Relaxed structures from a DFT study of F on O's site in amorphous InGaZnO4

They can include metastable forms and reference structures, such as a clean host or a free molecule. Learned potentials proposed many of the starting structures, and made any amorphous part.

A periodic cell (1 F, 24 Ga, 24 In, 95 O and 24 Zn atoms, charge +1), relaxed in r2SCAN:
168
Lattice="12.747 0 0 0 12.747 0 0 0 12.747" pbc="T T T"
O 2.704 4.351 0.017
In 8.681 1.827 0.114
O 6.778 2.933 0.103
O 10.018 3.426 0.216
O 3.781 7.056 0.187
In 7.043 10.154 0.158
O 8.219 12.273 0.237
O 6.745 5.724 0.333
O 10.427 6.904 0.274
Zn 5.02 2.039 0.513
Ga 9.943 11.495 0.511
O 11.229 0.106 0.636
O 5.989 8.362 0.587
In 3.398 11.586 0.634
O 9.054 9.627 0.66
In 0.046 3.149 0.781
F 1.466 12.634 0.945
O 0.995 6.68 1.12
Zn 3.885 8.704 1.314
O 3.785 0.779 1.482
O 12.709 10.375 1.472
Zn 6.984 7.115 1.683
Zn 3.31 4.013 1.812
Zn 6.687 4.245 1.793
Zn 10.08 3.966 2.045
O 1.684 2.965 2.136
Ga 10.365 6.926 2.096
O 8.204 1.708 2.172
O 5.04 3.208 2.163
Zn 12.248 12.207 2.176
Ga 2.182 1.211 2.425
O 11.513 2.628 2.357
O 7.034 10.39 2.375
O 3.871 10.455 2.418
O 9.687 11.474 2.489
In 7.797 12.47 2.47
O 11.258 5.442 2.624
O 8.572 7.275 2.699
In 8.989 9.409 2.833
O 8.316 4.397 2.899
O 10.966 8.481 2.866
O 3.45 7.778 2.989
In 1.519 6.843 3.102
Ga 12.429 9.55 3.083
O 6.191 6.053 3.208
O 0.601 0.717 3.306
Ga 5.466 10.677 3.326
Zn 5.094 1.651 3.352
O 3.023 5.162 3.442
O 5.894 12.5 3.585
Ga 4.47 6.417 3.706
O 3.208 1.615 4.025
O 1.128 8.801 3.966
O 11.966 11.092 3.973
Ga 11.873 2.158 4.079
In 8.397 2.56 4.113
Ga 8.008 5.885 4.175
Zn 2.984 9.627 4.191
O 8.372 0.274 4.578
In 2.3 3.55 4.718
In 11.418 5.235 4.693
O 5.093 9.565 4.724
In 10.065 11.723 4.65
O 10.261 3.293 4.786
O 6.447 2.049 4.873
O 0.525 6.269 4.858
O 8.978 9.838 4.852
Zn 0.41 12.325 4.892
O 0.233 3.408 4.991
O 9.685 6.38 4.96
O 2.359 11.523 4.998
O 11.306 0.753 5.123
Ga 6.648 0.207 5.405
Ga 3.205 0.365 5.414
O 7.638 4.533 5.54
O 4.481 6.915 5.46
O 7.361 7.231 5.825
Ga 5.757 8.241 5.847
O 4.026 3.628 5.89
Zn 5.929 3.584 5.939
O 4.846 12.67 6.044
In 0.58 7.916 6.128
In 9.491 8.175 6.065
O 11.543 8.919 6.108
O 2.202 1.339 6.614
Zn 9.6 3.842 6.639
Zn 3.832 5.534 6.604
O 2.267 9.08 6.61
Zn 1.86 10.911 6.828
O 10.14 11.676 6.776
O 0.183 12.006 6.827
O 1.908 4.454 6.916
O 11.412 4.907 6.857
Ga 0.171 3.81 7.012
Ga 7.346 5.734 7.106
Zn 11.722 10.501 7.122
O 7.112 12.213 7.11
In 10.87 0.86 7.281
O 5.671 4.973 7.408
O 9.274 2.112 7.539
O 12.527 2.113 7.612
O 5.535 8.851 7.554
Ga 8.583 11.305 7.705
In 3.168 2.838 7.84
O 8.407 9.468 7.806
Ga 1.038 0.596 7.993
O 10.123 7.211 7.966
O 8.652 4.771 8.089
In 5.185 12.351 8.062
O 3.438 6.785 8.189
In 3.603 8.898 8.247
O 0.326 7.178 8.258
O 4.754 1.645 8.412
Ga 11.568 5.982 8.476
O 2.237 11.923 8.456
O 7.036 6.813 8.79
O 0.155 4.487 8.941
Zn 9.975 8.943 8.909
O 11.639 9.934 9.029
In 1.813 5.733 9.066
In 5.114 5.929 9.205
O 4.596 10.699 9.219
O 11.934 0.293 9.25
O 1.783 1.82 9.325
In 6.835 8.892 9.302
O 9.337 11.721 9.335
In 8.732 2.861 9.431
O 3.428 4.336 9.352
In 8.911 6.299 9.629
Zn 0.261 8.563 9.735
O 2.15 9.336 9.758
In 12.573 2.528 9.896
O 6.697 3.279 9.975
Ga 11.159 11.507 9.992
O 6.114 0.122 10.081
Ga 5.559 1.89 10.051
Ga 2.081 11.182 10.136
O 10.684 3.168 10.154
O 10.919 6.009 10.254
O 8.852 8.293 10.415
O 5.068 7.878 10.513
Zn 8.048 12.278 10.68
O 6.922 10.428 10.767
O 8.631 1.345 10.887
O 1.929 6.715 10.931
Ga 5.188 11.426 10.853
O 8.629 4.759 11.019
Zn 2.504 1.296 11.076
O 5.311 5.238 11.147
O 0.496 11.304 11.102
Zn 3.724 4.013 11.213
Zn 3.153 8.348 11.235
O 3.24 12.181 11.216
O 4.278 2.135 11.424
Ga 10.552 4.472 11.477
Ga 6.934 4.332 11.627
O 12.359 8.396 11.576
O 10.549 10.812 11.607
O 0.657 1.859 11.846
In 10.244 8.689 11.928
Zn 12.671 0.066 12.143
O 12.337 4.647 12.19
Ga 5.465 6.891 12.167
Zn 12.296 6.586 12.424
Zn 0.648 9.793 12.548
Ga 2.231 6.1 12.643
O 2.668 9.661 12.679
O 5.344 11.366 12.681

A periodic cell (1 F, 24 Ga, 24 In, 95 O and 24 Zn atoms, charge +1), relaxed in HSE06:
168
Lattice="12.747 0 0 0 12.747 0 0 0 12.747" pbc="T T T"
O 2.769 4.381 0.019
In 8.66 1.838 0.113
O 6.772 2.937 0.096
O 9.993 3.425 0.214
O 3.785 7.082 0.153
In 7.04 10.149 0.15
O 8.214 12.275 0.238
O 6.725 5.717 0.332
O 10.432 6.939 0.294
Zn 5.003 2.04 0.511
Ga 9.934 11.503 0.504
O 11.236 0.085 0.641
O 6.006 8.357 0.579
In 3.414 11.582 0.629
O 9.05 9.641 0.652
In 0.025 3.119 0.76
F 1.483 12.631 0.935
O 1.016 6.661 1.142
Zn 3.89 8.701 1.314
O 3.794 0.755 1.503
O 12.728 10.363 1.49
Zn 6.98 7.099 1.686
Zn 3.288 4.004 1.834
Zn 6.676 4.237 1.787
Zn 10.081 3.976 2.039
O 1.675 2.93 2.052
Ga 10.353 6.942 2.111
O 8.192 1.694 2.163
O 5.03 3.197 2.157
Zn 12.262 12.191 2.174
Ga 2.184 1.208 2.421
O 11.513 2.634 2.351
O 3.891 10.45 2.418
O 7.037 10.394 2.369
O 9.678 11.472 2.489
In 7.801 12.463 2.466
O 11.23 5.455 2.641
O 8.564 7.29 2.702
In 8.988 9.418 2.825
O 8.302 4.388 2.906
O 10.958 8.494 2.872
O 3.449 7.746 2.975
In 1.522 6.84 3.12
Ga 12.427 9.548 3.095
O 6.186 6.053 3.223
O 0.606 0.713 3.299
Ga 5.481 10.671 3.333
Zn 5.089 1.651 3.36
O 3.012 5.142 3.478
O 5.908 12.491 3.591
Ga 4.465 6.404 3.72
O 3.194 1.637 4.032
O 1.136 8.8 3.963
O 11.959 11.09 3.979
Ga 11.879 2.163 4.068
In 8.406 2.546 4.088
Ga 8.002 5.876 4.18
Zn 2.979 9.649 4.158
O 8.378 0.274 4.565
In 10.063 11.725 4.643
In 11.407 5.235 4.696
O 5.1 9.558 4.724
O 10.249 3.292 4.777
In 2.313 3.552 4.784
O 8.997 9.834 4.842
O 6.468 2.057 4.865
O 0.497 6.292 4.856
Zn 0.406 12.328 4.884
O 0.238 3.405 4.977
O 9.678 6.381 4.955
O 2.371 11.538 5.001
O 11.299 0.761 5.109
Ga 6.655 0.218 5.395
Ga 3.209 0.38 5.419
O 4.479 6.91 5.466
O 7.641 4.548 5.56
O 7.361 7.24 5.839
O 4.048 3.618 5.935
Ga 5.752 8.236 5.855
Zn 5.949 3.587 5.956
In 9.5 8.173 6.048
O 4.853 12.703 6.047
In 0.572 7.916 6.142
O 11.545 8.914 6.123
O 2.209 1.34 6.625
Zn 9.581 3.845 6.636
Zn 3.851 5.532 6.632
O 2.233 9.08 6.651
Zn 1.862 10.922 6.821
O 10.132 11.693 6.765
O 0.179 12.009 6.814
O 1.906 4.422 6.888
O 11.412 4.899 6.85
Ga 0.166 3.804 7.008
Ga 7.356 5.751 7.119
Zn 11.709 10.513 7.12
O 7.114 12.218 7.094
In 10.871 0.867 7.258
O 5.683 5.001 7.43
O 9.291 2.117 7.554
O 12.522 2.107 7.604
O 5.52 8.826 7.569
Ga 8.582 11.309 7.695
O 8.402 9.479 7.804
In 3.165 2.831 7.862
Ga 1.028 0.59 7.989
O 10.119 7.204 7.95
O 8.651 4.776 8.101
In 5.206 12.368 8.054
O 3.423 6.786 8.208
In 3.594 8.898 8.249
O 0.322 7.168 8.265
O 4.746 1.638 8.435
Ga 11.565 5.977 8.465
O 2.203 11.916 8.463
O 7.055 6.826 8.804
O 0.167 4.479 8.926
Zn 9.972 8.929 8.894
O 11.627 9.937 9.024
In 1.805 5.736 9.09
O 11.921 0.286 9.234
In 5.119 5.971 9.202
O 4.59 10.728 9.188
O 1.77 1.817 9.318
O 3.413 4.344 9.344
In 6.848 8.89 9.291
O 9.322 11.726 9.325
In 8.746 2.855 9.438
In 8.921 6.297 9.632
Zn 0.258 8.571 9.742
O 2.163 9.335 9.767
In 12.567 2.518 9.875
O 6.72 3.254 9.985
Ga 11.133 11.507 9.973
O 6.121 0.116 10.083
Ga 5.568 1.882 10.061
Ga 2.081 11.18 10.14
O 10.692 3.157 10.162
O 10.918 5.985 10.235
O 8.882 8.286 10.417
O 5.076 7.88 10.506
Zn 8.047 12.287 10.681
O 6.912 10.407 10.757
Ga 5.19 11.415 10.832
O 8.642 1.35 10.898
O 1.913 6.707 10.945
O 8.633 4.769 11.023
Zn 2.502 1.291 11.062
O 5.34 5.251 11.117
O 0.505 11.298 11.105
Zn 3.756 4.027 11.201
Zn 3.151 8.346 11.243
O 3.244 12.177 11.212
O 4.277 2.138 11.418
Ga 10.552 4.462 11.475
Ga 6.942 4.331 11.619
O 12.353 8.4 11.584
O 10.543 10.823 11.599
O 0.634 1.856 11.822
In 10.248 8.702 11.932
Zn 12.665 0.059 12.136
O 12.314 4.647 12.22
Ga 5.473 6.897 12.158
Zn 12.294 6.591 12.462
Zn 0.651 9.802 12.553
Ga 2.244 6.104 12.653
O 2.675 9.674 12.689
O 5.342 11.343 12.658

A periodic cell (1 F, 24 Ga, 24 In, 95 O and 24 Zn atoms, charge -1), relaxed in r2SCAN:
168
Lattice="12.747 0 0 0 12.747 0 0 0 12.747" pbc="T T T"
O 6.668 2.986 0.083
O 2.598 4.281 0.065
In 8.397 1.771 0.173
In 7.044 10.141 0.234
O 9.985 3.216 0.288
O 6.819 5.735 0.329
O 8.284 12.265 0.329
O 10.471 6.906 0.362
Zn 4.93 2.058 0.53
In 0.671 3.273 0.511
O 11.363 0.052 0.612
O 3.923 6.76 0.583
O 5.969 8.363 0.634
Ga 9.993 11.448 0.595
In 3.43 11.572 0.632
O 9.06 9.601 0.722
F 1.407 12.308 0.898
Zn 11.396 1.927 1.099
O 1.03 6.663 1.168
O 3.569 0.859 1.296
Zn 3.893 8.665 1.387
O 12.499 10.254 1.397
Zn 6.986 7.125 1.711
Zn 6.689 4.267 1.826
Zn 3.417 4.154 1.922
Zn 10.016 4.011 2.047
O 7.743 1.673 2.197
O 5.067 3.226 2.181
Ga 10.364 6.882 2.181
Zn 12.439 12.107 2.201
O 3.942 10.457 2.343
O 7.039 10.348 2.437
Ga 2.217 1.286 2.534
O 1.86 3.122 2.499
O 9.725 11.456 2.533
In 7.799 12.399 2.548
O 11.221 5.351 2.681
O 8.564 7.242 2.735
O 10.576 2.172 2.831
In 8.977 9.38 2.891
O 8.293 4.358 2.968
O 10.92 8.423 2.986
O 3.446 7.899 3.136
Ga 12.373 9.507 3.07
O 6.202 6.072 3.221
In 1.556 6.851 3.162
O 0.579 0.772 3.287
Zn 5.288 1.735 3.436
Ga 5.436 10.675 3.367
O 3.076 5.276 3.519
O 5.907 12.481 3.645
Ga 4.501 6.512 3.742
O 1.046 8.765 3.915
O 3.397 1.549 4
O 12.023 11.079 3.976
In 8.559 2.427 4.056
Ga 8.008 5.872 4.238
Ga 11.733 2.122 4.28
Zn 2.894 9.635 4.469
O 8.415 0.211 4.605
In 2.301 3.505 4.684
O 2.356 11.555 4.678
In 10.13 11.683 4.725
In 11.403 5.207 4.779
O 5.158 9.597 4.793
O 0.488 6.261 4.881
O 8.991 9.834 4.899
O 6.575 2.039 4.97
O 10.212 3.324 5.047
O 0.165 3.4 4.985
O 9.703 6.401 4.968
Zn 0.521 12.204 4.991
Ga 3.279 0.222 5.306
O 11.346 0.657 5.26
Ga 6.673 0.184 5.484
O 4.598 6.902 5.506
O 7.592 4.627 5.627
O 4.072 3.675 5.84
Zn 5.964 3.611 5.949
O 7.416 7.277 5.906
Ga 5.818 8.264 5.874
In 0.575 7.956 6.094
In 9.51 8.177 6.119
O 4.87 12.578 6.064
O 11.544 8.955 6.183
O 2.311 9.021 6.327
O 2.32 1.35 6.435
Zn 3.834 5.564 6.616
Zn 9.588 3.8 6.803
O 1.924 4.414 6.839
O 11.438 4.933 6.941
O 10.162 11.601 6.857
O 0.176 12.096 6.972
Ga 0.187 3.811 7.052
Ga 7.319 5.76 7.189
Zn 11.878 10.513 7.206
O 7.089 12.215 7.185
In 11.005 0.754 7.407
O 5.638 4.996 7.5
O 12.606 2.097 7.617
O 5.462 8.766 7.579
O 9.388 2.037 7.68
Ga 8.564 11.301 7.729
Ga 1.393 0.47 7.8
In 3.244 2.875 7.764
O 8.318 9.472 7.875
O 10.102 7.237 8.012
In 3.466 9.012 7.999
In 5.007 12.303 8.101
O 8.633 4.776 8.172
O 3.39 6.837 8.199
O 0.326 7.203 8.309
O 4.834 1.681 8.353
O 2.644 11.922 8.411
Ga 11.569 6.018 8.503
O 7.018 6.844 8.893
O 0.222 4.467 8.976
Zn 9.896 8.973 8.962
O 1.932 1.737 9.136
In 1.812 5.776 9.117
O 11.585 9.939 9.092
In 5.054 6.007 9.255
In 6.7 8.963 9.322
O 4.803 10.534 9.291
O 3.401 4.351 9.357
O 9.29 11.65 9.395
O 11.813 0.317 9.461
In 8.813 2.811 9.522
In 8.903 6.304 9.706
Zn 0.228 8.631 9.73
O 2.153 9.332 9.655
In 12.659 2.405 9.789
Ga 5.629 1.909 9.997
O 6.77 3.296 9.977
Ga 2.148 11.178 10.025
O 6.092 0.117 10.064
Ga 11.077 11.5 10.056
O 10.775 3.07 10.246
O 10.911 5.966 10.251
O 8.884 8.279 10.508
O 5.056 7.846 10.654
Zn 8.011 12.241 10.698
Zn 2.684 1.197 10.872
O 6.976 10.424 10.871
Ga 5.236 11.422 10.901
O 8.56 1.304 10.957
O 2.147 6.714 11.005
O 8.703 4.711 11.109
Zn 3.199 8.432 11.118
O 0.608 11.236 11.056
Zn 3.689 3.991 11.214
O 5.274 5.212 11.187
O 3.331 12.077 11.188
O 4.334 2.148 11.363
Ga 10.633 4.409 11.495
O 0.939 1.765 11.601
Ga 6.94 4.356 11.611
O 12.398 8.374 11.584
O 10.596 10.789 11.695
Zn 0.093 0.063 12.045
In 10.278 8.674 11.995
O 12.356 4.734 12.164
Ga 5.444 6.846 12.262
Zn 12.331 6.614 12.478
Zn 0.705 9.789 12.546
Ga 2.317 6.143 12.729
O 2.724 9.546 12.679
O 5.418 11.464 12.738

A periodic cell (1 F, 24 Ga, 24 In, 95 O and 24 Zn atoms, charge -1), relaxed in HSE06:
168
Lattice="12.747 0 0 0 12.747 0 0 0 12.747" pbc="T T T"
Ga 2.321 6.127 0.003
O 6.681 2.983 0.069
O 2.601 4.269 0.083
In 8.408 1.778 0.177
In 7.046 10.134 0.226
O 9.992 3.201 0.296
O 6.806 5.73 0.319
O 8.297 12.284 0.339
O 10.479 6.943 0.384
Zn 4.931 2.057 0.512
In 0.665 3.266 0.495
O 11.38 0.047 0.619
O 3.924 6.769 0.568
O 5.982 8.36 0.616
Ga 9.995 11.465 0.597
In 3.459 11.566 0.613
O 9.06 9.621 0.718
F 1.437 12.241 0.777
Zn 11.421 1.912 1.157
O 1.043 6.644 1.192
O 3.583 0.844 1.286
Zn 3.892 8.669 1.385
O 12.521 10.226 1.416
Zn 6.981 7.117 1.704
Zn 6.68 4.266 1.802
Zn 10.007 4.017 2.042
Zn 3.405 4.143 1.957
O 7.729 1.664 2.19
O 5.067 3.218 2.162
Ga 10.347 6.902 2.194
Zn 12.507 12.071 2.164
O 3.978 10.465 2.317
O 7.047 10.354 2.426
Ga 2.272 1.278 2.547
O 9.719 11.459 2.534
In 7.807 12.398 2.546
O 1.884 3.104 2.572
O 11.182 5.367 2.703
O 8.553 7.264 2.734
O 10.551 2.193 2.859
In 8.977 9.397 2.888
O 8.272 4.363 2.962
O 10.906 8.437 2.998
O 3.44 7.902 3.136
Ga 12.362 9.508 3.094
O 0.692 0.648 3.235
O 6.194 6.094 3.227
In 1.559 6.855 3.177
Zn 5.308 1.734 3.433
Ga 5.449 10.67 3.364
O 3.071 5.289 3.538
O 5.934 12.467 3.656
Ga 4.493 6.521 3.752
O 1.036 8.756 3.926
O 3.442 1.524 4.013
In 8.519 2.438 4.033
O 12.012 11.075 3.994
Ga 7.991 5.875 4.232
Ga 11.594 2.212 4.38
Zn 2.898 9.616 4.501
O 8.425 0.228 4.593
In 2.286 3.492 4.705
O 2.393 11.52 4.741
In 10.133 11.699 4.717
In 11.386 5.248 4.788
O 5.17 9.588 4.784
O 0.468 6.278 4.88
O 9.006 9.842 4.894
O 6.583 2.046 4.973
O 0.118 3.424 4.987
O 9.68 6.417 4.965
Zn 0.548 12.208 4.955
O 10.141 3.359 5.058
Ga 3.305 0.208 5.313
O 11.34 0.674 5.259
Ga 6.69 0.189 5.481
O 4.594 6.902 5.512
O 7.559 4.66 5.626
O 4.067 3.67 5.857
O 7.412 7.3 5.93
Ga 5.81 8.264 5.882
Zn 5.957 3.619 5.955
In 0.561 7.956 6.094
In 9.505 8.186 6.109
O 4.895 12.586 6.076
O 11.541 8.944 6.197
O 2.303 8.976 6.343
O 2.325 1.339 6.423
Zn 3.835 5.56 6.628
Zn 9.581 3.811 6.84
O 1.913 4.376 6.797
O 10.156 11.617 6.848
O 11.426 4.945 6.938
O 0.176 12.103 6.948
Ga 0.173 3.822 7.05
Ga 7.311 5.782 7.194
Zn 11.866 10.524 7.196
O 7.106 12.231 7.181
In 11.012 0.751 7.41
O 5.636 5.021 7.517
O 12.582 2.112 7.605
O 5.434 8.752 7.585
O 9.41 2.046 7.705
Ga 8.568 11.31 7.73
Ga 1.41 0.44 7.778
In 3.227 2.866 7.763
O 8.3 9.49 7.885
O 10.089 7.245 7.999
In 3.45 8.983 8.003
In 5.027 12.309 8.097
O 8.612 4.799 8.178
O 3.374 6.819 8.219
O 0.323 7.198 8.319
O 4.811 1.674 8.366
O 2.645 11.902 8.404
Ga 11.557 6.035 8.491
O 7.018 6.865 8.915
O 0.232 4.463 8.959
Zn 9.881 8.97 8.96
O 1.919 1.715 9.105
In 1.798 5.776 9.145
O 11.575 9.941 9.08
O 3.376 4.344 9.35
In 5.053 6.023 9.257
In 6.684 8.974 9.305
O 4.827 10.549 9.272
O 11.802 0.31 9.448
O 9.291 11.652 9.393
In 8.827 2.793 9.541
In 8.902 6.306 9.711
Zn 0.219 8.644 9.734
O 2.166 9.323 9.653
In 12.655 2.394 9.758
Ga 5.628 1.909 9.993
O 6.789 3.275 9.976
Ga 2.16 11.168 10.02
Ga 11.075 11.493 10.047
O 6.103 0.122 10.06
O 10.784 3.058 10.25
O 10.901 5.942 10.225
O 8.927 8.265 10.523
O 5.043 7.837 10.651
Zn 8.017 12.244 10.697
Zn 2.682 1.191 10.846
O 6.98 10.407 10.866
Ga 5.25 11.422 10.883
O 8.566 1.304 10.97
O 2.136 6.689 11.027
O 0.607 11.231 11.022
O 8.708 4.712 11.11
Zn 3.186 8.411 11.128
Zn 3.689 3.998 11.209
O 5.284 5.208 11.169
O 3.347 12.072 11.167
O 4.329 2.153 11.349
Ga 10.644 4.401 11.485
O 0.929 1.772 11.559
Ga 6.946 4.349 11.598
O 12.398 8.379 11.59
O 10.604 10.802 11.698
Zn 0.09 0.068 12.017
In 10.289 8.693 12.007
O 12.347 4.746 12.172
Ga 5.444 6.846 12.253
Zn 12.329 6.624 12.513
Zn 0.713 9.806 12.542
O 2.734 9.548 12.672
O 5.434 11.458 12.713

A periodic cell (24 Ga, 24 In, 96 O and 24 Zn atoms), relaxed in r2SCAN:
168
Lattice="12.747 0 0 0 12.747 0 0 0 12.747" pbc="T T T"
In 8.454 1.692 0.01
Ga 2.331 6.136 0.014
O 5.382 11.309 0.011
O 2.572 4.284 0.104
O 6.774 2.879 0.2
In 7.072 10.102 0.248
O 10.003 3.142 0.335
O 6.836 5.666 0.424
O 10.457 6.916 0.384
O 8.296 12.262 0.398
Zn 5.031 1.999 0.571
O 3.943 6.756 0.593
O 6.038 8.306 0.674
Ga 10.026 11.385 0.659
In 3.424 11.536 0.74
In 0.545 3.281 0.762
O 9.092 9.587 0.759
O 11.401 12.738 0.793
O 1.026 6.605 1.205
O 1.585 12.541 1.216
Zn 3.917 8.615 1.434
O 12.574 10.201 1.435
O 4.008 0.742 1.597
Zn 10.652 1.522 1.567
Zn 7.015 7.091 1.783
Zn 3.439 4.035 1.877
Zn 6.704 4.302 1.954
Zn 10.126 4.059 2.057
O 8.756 1.57 2.248
O 5.125 3.21 2.245
Ga 10.378 6.933 2.198
O 1.89 2.883 2.299
Zn 12.665 12.038 2.282
O 11.8 2.74 2.431
O 3.981 10.36 2.419
Ga 2.272 1.053 2.496
O 7.085 10.336 2.455
O 9.751 11.406 2.595
In 7.873 12.413 2.598
O 11.281 5.45 2.696
O 8.585 7.221 2.817
O 8.374 4.32 3.004
O 10.925 8.447 3.042
In 8.972 9.367 2.962
Ga 12.417 9.469 3.113
In 1.573 6.81 3.196
O 3.478 7.781 3.174
O 6.237 5.993 3.285
Zn 5.149 1.555 3.351
Ga 5.494 10.617 3.397
O 3.074 5.134 3.501
O 0.673 0.738 3.572
O 5.979 12.443 3.652
Ga 4.511 6.386 3.784
O 1.097 8.735 3.962
O 12.09 11.053 4.015
O 3.322 1.524 4.072
Ga 12.113 2.064 4.187
In 8.54 2.488 4.259
Ga 8.075 5.844 4.308
Zn 2.99 9.558 4.522
O 8.414 0.209 4.668
In 2.41 3.413 4.704
O 2.497 11.496 4.746
In 10.18 11.679 4.732
In 11.486 5.204 4.775
O 5.226 9.523 4.822
O 6.534 2.014 4.902
O 10.361 3.33 4.855
O 0.558 6.238 4.942
O 9.029 9.817 4.968
Zn 0.662 12.047 5.039
O 11.179 0.795 5.116
O 0.357 3.393 5.089
O 9.757 6.354 5.066
Ga 3.28 0.222 5.428
Ga 6.698 0.169 5.517
O 4.618 6.82 5.54
O 7.688 4.493 5.654
O 4.074 3.641 5.929
O 7.441 7.164 5.936
Ga 5.845 8.18 5.924
Zn 5.964 3.572 5.954
O 4.913 12.597 6.11
In 0.628 7.937 6.16
In 9.564 8.15 6.185
O 11.596 8.939 6.247
O 2.383 8.978 6.389
O 2.362 1.338 6.591
Zn 9.713 3.825 6.735
Zn 3.839 5.541 6.702
O 10.209 11.617 6.848
O 0.151 12.146 6.918
O 11.493 4.886 6.96
Ga 0.268 3.802 7.113
O 1.994 4.483 7.071
Ga 7.374 5.676 7.24
Zn 11.909 10.524 7.248
O 7.131 12.189 7.234
In 11.043 0.789 7.297
O 5.695 4.93 7.535
O 9.422 2.067 7.576
O 5.526 8.739 7.626
O 12.66 2.085 7.661
Ga 8.623 11.246 7.711
Ga 1.315 0.492 7.915
In 3.254 2.852 7.889
O 8.401 9.405 7.855
O 10.177 7.194 8.099
In 3.518 8.998 8.085
In 5.055 12.292 8.146
O 8.713 4.724 8.205
O 3.462 6.825 8.285
O 0.372 7.15 8.35
O 4.842 1.652 8.437
O 2.541 11.939 8.499
Ga 11.623 5.951 8.583
O 7.077 6.774 8.93
Zn 9.978 8.981 9.001
O 0.209 4.438 9.07
In 1.859 5.72 9.135
O 11.685 9.934 9.136
O 1.878 1.75 9.33
In 5.112 5.952 9.312
In 6.795 8.887 9.35
O 4.748 10.545 9.307
O 11.879 0.3 9.397
In 8.808 2.783 9.442
O 3.474 4.326 9.449
O 9.376 11.505 9.391
O 2.173 9.332 9.735
In 8.968 6.274 9.757
Zn 0.284 8.571 9.765
In 12.617 2.362 9.89
O 6.082 0.076 10.144
Ga 5.611 1.869 10.089
O 6.804 3.217 10.097
Ga 2.127 11.183 10.113
Ga 11.19 11.506 10.11
O 10.732 3.035 10.269
O 10.963 5.906 10.358
O 8.913 8.269 10.518
Zn 8.021 12.136 10.588
O 5.106 7.804 10.693
O 8.637 1.183 10.819
O 6.979 10.384 10.864
Ga 5.199 11.37 10.941
Zn 2.615 1.219 11.049
O 2.136 6.689 11.034
O 8.709 4.7 11.177
Zn 3.236 8.387 11.16
O 0.591 11.276 11.174
Zn 3.704 3.992 11.309
O 5.332 5.167 11.259
O 3.303 12.1 11.283
O 4.324 2.132 11.466
Ga 10.59 4.33 11.562
O 12.415 8.324 11.615
Ga 6.978 4.306 11.72
O 10.616 10.802 11.734
O 0.803 1.847 11.892
In 10.307 8.679 12.008
Ga 5.487 6.812 12.309
Zn 0.3 0.007 12.384
O 12.26 4.621 12.384
Zn 12.309 6.556 12.516
Zn 0.748 9.706 12.581
O 2.743 9.496 12.725
